Relaxed crystal structures

Pr4Cu2O7 (C2/m), relaxed in r2SCAN+rVV10:
{"group": "C2/m", "cell": {"a": 12.868, "b": 3.789, "c": 8.52, "beta": 109.58}, "sites": [["Pr", "4i", 0.3431, 0, 0.6819], ["Pr", "4i", 0.3578, 0, 0.1678], ["Cu", "2a", 0, 0, 0], ["Cu", "2c", 0, 0, 0.5], ["O", "2b", 0, 0.5, 0], ["O", "4i", 0.0089, 0, 0.2928], ["O", "4i", 0.2539, 0, 0.8807], ["O", "4i", 0.2747, 0, 0.3846]]}

Pr3O4Br (Cmcm), relaxed in r2SCAN+rVV10:
{"group": "Cmcm", "cell": {"a": 4.224, "b": 12.412, "c": 12.282}, "sites": [["Pr", "4c", 0, 0.3791, 0.25], ["Pr", "8f", 0, 0.3198, 0.6018], ["O", "4c", 0, 0.5629, 0.25], ["O", "4c", 0, 0.8008, 0.25], ["O", "8f", 0, 0.2685, 0.0899], ["Br", "4a", 0, 0, 0]]}

Pr2MoB2O9 (P-1), relaxed in r2SCAN+rVV10:
{"group": "P-1", "cell": {"a": 5.279, "b": 6.991, "c": 10.551, "alpha": 75.18, "beta": 76.3, "gamma": 73.86}, "sites": [["Pr", "2i", 0.1304, 0.4192, 0.3148], ["Pr", "2i", 0.3459, 0.2955, 0.9506], ["Mo", "2i", 0.4722, 0.7915, 0.4198], ["B", "2i", 0.0456, 0.9104, 0.1375], ["B", "2i", 0.2397, 0.7509, 0.8441], ["O", "2i", 0.033, 0.7158, 0.1424], ["O", "2i", 0.0471, 0.6461, 0.8595], ["O", "2i", 0.1931, 0.9608, 0.8155], ["O", "2i", 0.1839, 0.3142, 0.5591], ["O", "2i", 0.2696, 0.9779, 0.0802], ["O", "2i", 0.2762, 0.7063, 0.5719], ["O", "2i", 0.3602, 0.0568, 0.3804], ["O", "2i", 0.4231, 0.673, 0.2997], ["O", "2i", 0.4909, 0.6391, 0.8655]]}

PrCdPO (R-3m), relaxed in r2SCAN+rVV10:
{"group": "R-3m", "cell": {"a": 4.145, "c": 31.941}, "sites": [["Pr", "6c", 0, 0, 0.1207], ["Cd", "6c", 0, 0, 0.3028], ["P", "6c", 0, 0, 0.3914], ["O", "6c", 0, 0, 0.1942]]}

Pr3SbO3 (C2/m), relaxed in r2SCAN+rVV10:
{"group": "C2/m", "cell": {"a": 13.735, "b": 4.063, "c": 12.242, "beta": 118.78}, "sites": [["Pr", "4i", 0.1186, 0, 0.4429], ["Pr", "4i", 0.1289, 0, 0.8972], ["Pr", "4i", 0.346, 0, 0.7937], ["Sb", "4i", 0.3774, 0, 0.3185], ["O", "4i", 0.0642, 0, 0.2029], ["O", "4i", 0.3107, 0, 0.5889], ["O", "4i", 0.3396, 0, 0.989]]}

PrVO4 (I41/amd), relaxed in r2SCAN+rVV10:
{"group": "I4_1/amd", "origin": 2, "cell": {"a": 7.385, "c": 6.47}, "sites": [["Pr", "4a", 0, 0.75, 0.125], ["V", "4b", 0, 0.25, 0.375], ["O", "16h", 0, 0.0711, 0.2075]]}
